Relaxed structures: CuPbAlAs2

In CuPbAlAs2, every Cu atom was replaced by Li, Ag or Au. Each began in the structure of CuPbAlAs2, and the atoms and the lattice relaxed within its symmetry.

CuPbAlAs2 (Pmmm), unstable to distortion according to a learned potential, relaxed in LDA (VASP):
{"group": "Pmmm", "cell": {"a": 3.548, "b": 4.965, "c": 7.009}, "sites": [["Al", "1f", 0.5, 0.5, 0], ["As", "2r", 0, 0.5, 0.2551], ["Cu", "1h", 0.5, 0.5, 0.5], ["Pb", "1c", 0, 0, 0.5]]}
